Relaxed structures: Cmcm ZrSi2(010) on C2/c Ba2ZnO3(001)

10 cells of ZrSi2(010) on 4 of Ba2ZnO3(001), with [10-3] along [010]; the film is strained by −0.3% and −2.3% in the plane and +1.2% along its normal. The learned potential PET-MAD placed the film on the substrate, for up to three pairs of terminations. DFT then relaxed up to 6 Å on each side of the interface, with the rest of the substrate held and the rest of the film rigid, and the same atoms of each slab alone.

The interface (48 Ba, 72 O, 80 Si, 24 Zn and 40 Zr atoms), relaxed in r2SCAN+rVV10:
264
Lattice="0 11.3282 0 -11.6056 0 0 0 0 46.08" pbc="T T F"
O -10.901 4.355 6.626
O -5.098 4.355 6.626
O -7.999 10.02 6.626
O -2.196 10.02 6.626
Ba -8.427 4.28 6.941
Ba -2.624 4.28 6.941
Ba -11.329 9.944 6.941
Ba -5.526 9.944 6.941
O -8.69 1.947 7.79
O -2.887 1.947 7.79
O -11.592 7.611 7.79
O -5.789 7.611 7.79
Zn -8.353 0.021 7.959
Zn -2.55 0.021 7.959
Ba -11.277 2.322 8.001
Ba -5.474 2.322 8.001
Zn -11.254 5.685 7.959
Zn -5.451 5.685 7.959
Ba -8.376 7.986 8.001
Ba -2.573 7.986 8.001
O -6.741 4.572 9.119
O -0.938 4.572 9.119
O -9.6 5.615 9.085
O -3.797 5.615 9.085
O -9.642 10.236 9.119
O -3.84 10.236 9.119
O -6.698 11.279 9.085
O -0.895 11.279 9.085
Zn -8.001 5.649 10.204
Zn -2.198 5.649 10.204
Zn -10.902 11.313 10.204
Zn -5.099 11.313 10.204
Ba -8.02 2.306 10.389
Ba -2.217 2.306 10.389
Ba -10.921 7.97 10.389
Ba -5.118 7.97 10.389
O -10.65 1.919 10.601
O -4.847 1.919 10.601
O -7.749 7.583 10.601
O -1.946 7.583 10.601
Ba -10.914 4.479 11.311
Ba -5.111 4.479 11.311
Ba -8.013 10.143 11.311
Ba -2.21 10.143 11.311
O -8.167 4.546 11.846
O -2.364 4.546 11.846
O -11.068 10.21 11.846
O -5.266 10.21 11.846
O -7.858 1.118 12.707
O -2.055 1.118 12.707
O -10.759 6.782 12.707
O -4.957 6.782 12.707
Ba -10.905 1.177 13.22
Ba -5.103 1.177 13.22
Ba -8.004 6.841 13.22
Ba -2.201 6.841 13.22
O -11.204 3.725 13.943
O -5.401 3.725 13.943
O -8.303 9.389 13.943
O -2.5 9.389 13.943
Ba -8.001 3.339 14.19
Ba -2.198 3.339 14.19
Ba -10.902 9.003 14.19
Ba -5.099 9.003 14.19
Zn -10.913 5.641 14.323
Zn -5.11 5.641 14.323
Zn -8.012 11.305 14.323
Zn -2.209 11.305 14.323
O -9.273 1.077 15.41
O -3.471 1.077 15.41
O -9.273 5.631 15.41
O -3.471 5.631 15.41
O -6.372 6.741 15.41
O -0.569 6.741 15.41
O -6.372 11.295 15.41
O -0.569 11.295 15.41
Zn -7.634 5.641 16.497
Zn -1.831 5.641 16.497
Zn -10.535 11.305 16.497
Zn -4.733 11.305 16.497
Ba -10.546 3.339 16.63
Ba -4.743 3.339 16.63
Ba -7.645 9.003 16.63
Ba -1.842 9.003 16.63
O -7.343 3.725 16.877
O -1.54 3.725 16.877
O -10.244 9.389 16.877
O -4.442 9.389 16.877
Ba -7.642 1.177 17.6
Ba -1.839 1.177 17.6
Ba -10.543 6.841 17.6
Ba -4.74 6.841 17.6
O -10.689 1.118 18.113
O -4.886 1.118 18.113
O -7.787 6.782 18.113
O -1.985 6.782 18.113
O -10.38 4.546 18.974
O -4.577 4.546 18.974
O -7.478 10.21 18.974
O -1.676 10.21 18.974
Ba -7.663 4.464 19.5
Ba -1.826 4.502 19.507
Ba -10.554 10.162 19.521
Ba -4.75 10.151 19.502
O -7.877 1.901 20.181
O -2.06 1.952 20.189
O -10.748 7.579 20.197
O -4.973 7.602 20.184
Ba -10.564 2.315 20.433
Ba -4.725 2.34 20.371
Ba -7.645 7.957 20.408
Ba -1.857 8.026 20.366
Zn -1.848 0.037 20.632
Zn -10.531 5.663 20.649
Zn -4.765 5.683 20.584
Zn -7.67 11.303 20.594
O -6.051 4.575 21.644
O -3.144 5.658 21.693
O -8.979 10.319 21.74
O -3.139 10.262 21.677
O -6.053 11.232 21.731
O -0.29 0.106 21.832
O -0.233 4.621 21.778
O -8.968 5.634 21.857
Zn -4.36 0.125 22.734
Zn -1.454 5.891 22.711
Ba -7.285 2.119 22.796
Zn -7.252 5.696 22.818
O -1.14 7.78 22.83
Zn -10.231 0.185 22.935
O -4.008 2.003 22.855
O -9.786 2.06 22.874
Ba -1.489 2.413 22.924
O -6.823 7.566 22.852
Ba -4.324 7.936 22.861
Ba -10.244 8.037 22.89
Ba -4.449 4.308 23.739
Ba -7.309 9.846 23.765
Ba -10.121 4.315 23.946
Ba -1.512 10.034 23.879
O -4.561 10.204 24.246
O -7.258 4.21 24.275
O -1.917 5.008 24.377
O -10.407 10.227 24.395
Si -7.006 3.696 25.921
Si -2.08 5.714 25.926
Si -0.028 1.385 26.024
Si -4.5 10.323 25.952
Si -9.167 7.903 26.158
Si -5.707 6.928 26.367
Zr -10.317 10.338 26.461
Si -7.968 0.157 26.588
Si -3.398 2.438 26.597
Zr -5.709 1.323 27.103
Zr -3.394 7.999 27.12
Si -1.038 9.23 27.138
Zr -2.237 0.174 27.178
Zr -9.226 2.361 27.155
Zr -1.079 3.504 27.231
Si -10.351 4.651 27.242
Zr -4.567 4.691 27.181
Zr -8.016 5.829 27.25
Zr -11.488 6.935 27.164
Zr -6.871 9.174 27.173
Si -9.785 0.662 29.239
Si -8.643 9.765 29.223
Si -0.473 10.884 29.244
Si -3.99 0.703 29.274
Si -7.452 1.83 29.255
Si -1.671 1.832 29.31
Si -10.95 2.949 29.316
Si -5.154 2.959 29.291
Si -8.62 4.081 29.325
Si -2.84 4.09 29.289
Si -6.277 5.239 29.299
Si -0.494 5.234 29.326
Si -9.772 6.363 29.317
Si -3.971 6.375 29.291
Si -7.45 7.506 29.315
Si -1.668 7.488 29.287
Si -5.127 8.627 29.272
Si -10.939 8.659 29.259
Si -2.838 9.758 29.296
Si -6.285 10.899 29.277
Zr -8.042 0.13 31.453
Zr -11.523 1.263 31.453
Zr -3.399 2.396 31.453
Zr -6.881 3.529 31.453
Zr -10.363 4.662 31.453
Zr -2.239 5.794 31.453
Zr -5.721 6.927 31.453
Zr -9.202 8.06 31.453
Zr -1.078 9.193 31.453
Zr -4.56 10.326 31.453
Si -2.239 0.13 32.272
Si -5.72 1.263 32.272
Si -9.202 2.396 32.272
Si -1.078 3.529 32.272
Si -4.56 4.662 32.272
Si -8.041 5.794 32.272
Si -11.523 6.927 32.272
Si -3.399 8.06 32.272
Si -6.881 9.193 32.272
Si -10.363 10.326 32.272
Si -9.779 0.698 33.819
Si -1.655 1.831 33.819
Si -5.136 2.964 33.819
Si -8.618 4.096 33.819
Si -0.494 5.229 33.819
Si -3.976 6.362 33.819
Si -7.458 7.495 33.819
Si -10.939 8.628 33.819
Si -2.815 9.761 33.819
Si -6.297 10.893 33.819
Zr -3.976 0.699 34.638
Zr -7.457 1.832 34.638
Zr -10.939 2.965 34.638
Zr -2.815 4.098 34.638
Zr -6.297 5.23 34.638
Zr -9.779 6.363 34.638
Zr -1.655 7.496 34.638
Zr -5.136 8.629 34.638
Zr -8.618 9.762 34.638
Zr -0.494 10.895 34.638
Si -8.039 0.132 36.798
Si -2.233 0.133 36.783
Si -11.52 1.265 36.798
Si -5.715 1.266 36.783
Si -9.197 2.399 36.783
Si -3.396 2.398 36.798
Si -6.878 3.531 36.798
Si -1.073 3.532 36.783
Si -10.36 4.664 36.798
Si -4.555 4.664 36.783
Si -8.036 5.797 36.783
Si -2.236 5.796 36.798
Si -11.518 6.93 36.783
Si -5.717 6.929 36.798
Si -9.199 8.062 36.798
Si -3.394 8.063 36.783
Si -6.876 9.196 36.783
Si -1.075 9.195 36.798
Si -10.357 10.329 36.783
Si -4.557 10.328 36.798
Zr -9.782 0.698 38.91
Zr -1.658 1.831 38.91
Zr -5.139 2.963 38.91
Zr -8.621 4.096 38.91
Zr -0.497 5.229 38.91
Zr -3.979 6.362 38.91
Zr -7.46 7.495 38.91
Zr -10.942 8.628 38.91
Zr -2.818 9.76 38.91
Zr -6.3 10.893 38.91
Si -3.98 0.697 39.554
Si -7.462 1.83 39.554
Si -10.943 2.962 39.554
Si -2.819 4.095 39.554
Si -6.301 5.228 39.554
Si -9.783 6.361 39.554
Si -1.659 7.494 39.554
Si -5.141 8.627 39.554
Si -8.622 9.759 39.554
Si -0.498 10.892 39.554

The strained slab of Cmcm ZrSi2(010) alone (80 Si and 40 Zr atoms), relaxed in r2SCAN+rVV10:
120
Lattice="0 11.3282 0 -11.6056 0 0 0 0 26.88" pbc="T T F"
Si -8.025 0.129 6.946
Si -11.506 1.262 6.946
Si -3.383 2.394 6.946
Si -6.864 3.527 6.946
Si -10.346 4.66 6.946
Si -2.222 5.793 6.946
Si -5.704 6.926 6.946
Si -9.185 8.059 6.946
Si -1.061 9.191 6.946
Si -4.543 10.324 6.946
Zr -2.222 0.129 7.554
Zr -5.704 1.262 7.554
Zr -9.185 2.394 7.554
Zr -1.061 3.527 7.554
Zr -4.543 4.66 7.554
Zr -8.025 5.793 7.554
Zr -11.506 6.926 7.554
Zr -3.382 8.058 7.554
Zr -6.864 9.191 7.554
Zr -10.346 10.324 7.554
Si -9.765 0.695 9.704
Si -3.962 0.696 9.685
Si -7.444 1.829 9.685
Si -1.642 1.828 9.704
Si -10.926 2.962 9.685
Si -5.123 2.961 9.704
Si -8.605 4.094 9.704
Si -2.802 4.095 9.685
Si -6.283 5.228 9.685
Si -0.481 5.227 9.704
Si -9.765 6.36 9.685
Si -3.963 6.359 9.704
Si -7.444 7.492 9.704
Si -1.641 7.493 9.685
Si -10.926 8.625 9.704
Si -5.123 8.626 9.685
Si -8.604 9.759 9.685
Si -2.802 9.758 9.704
Si -6.284 10.891 9.704
Si -0.481 10.892 9.685
Zr -8.024 0.131 11.847
Zr -11.505 1.263 11.847
Zr -3.381 2.396 11.847
Zr -6.863 3.529 11.847
Zr -10.345 4.662 11.847
Zr -2.221 5.795 11.847
Zr -5.702 6.927 11.847
Zr -9.184 8.06 11.847
Zr -1.06 9.193 11.847
Zr -4.542 10.326 11.847
Si -2.221 0.131 12.666
Si -5.702 1.263 12.666
Si -9.184 2.396 12.666
Si -1.06 3.529 12.666
Si -4.542 4.662 12.666
Si -8.023 5.795 12.666
Si -11.505 6.927 12.666
Si -3.381 8.06 12.666
Si -6.863 9.193 12.666
Si -10.345 10.326 12.666
Si -9.761 0.698 14.213
Si -1.637 1.831 14.213
Si -5.118 2.964 14.213
Si -8.6 4.097 14.213
Si -0.476 5.229 14.213
Si -3.958 6.362 14.213
Si -7.44 7.495 14.213
Si -10.921 8.628 14.213
Si -2.797 9.761 14.213
Si -6.279 10.893 14.213
Zr -3.958 0.699 15.033
Zr -7.439 1.832 15.033
Zr -10.921 2.965 15.033
Zr -2.797 4.098 15.033
Zr -6.279 5.231 15.033
Zr -9.761 6.364 15.033
Zr -1.637 7.496 15.033
Zr -5.118 8.629 15.033
Zr -8.6 9.762 15.033
Zr -0.476 10.895 15.033
Si -8.021 0.133 17.192
Si -2.216 0.133 17.177
Si -11.502 1.265 17.192
Si -5.697 1.266 17.177
Si -9.179 2.399 17.177
Si -3.378 2.398 17.192
Si -6.86 3.531 17.192
Si -1.055 3.532 17.177
Si -10.342 4.664 17.192
Si -4.537 4.665 17.177
Si -8.018 5.797 17.177
Si -2.218 5.797 17.192
Si -11.5 6.93 17.177
Si -5.699 6.929 17.192
Si -9.181 8.062 17.192
Si -3.376 8.063 17.177
Si -6.858 9.196 17.177
Si -1.057 9.195 17.192
Si -10.339 10.329 17.177
Si -4.539 10.328 17.192
Zr -9.764 0.698 19.305
Zr -1.64 1.831 19.305
Zr -5.121 2.964 19.305
Zr -8.603 4.096 19.305
Zr -0.479 5.229 19.305
Zr -3.961 6.362 19.305
Zr -7.443 7.495 19.305
Zr -10.924 8.628 19.305
Zr -2.8 9.761 19.305
Zr -6.282 10.893 19.305
Si -3.962 0.697 19.948
Si -7.444 1.83 19.948
Si -10.925 2.963 19.948
Si -2.801 4.096 19.948
Si -6.283 5.228 19.948
Si -9.765 6.361 19.948
Si -1.641 7.494 19.948
Si -5.122 8.627 19.948
Si -8.604 9.76 19.948
Si -0.48 10.893 19.948
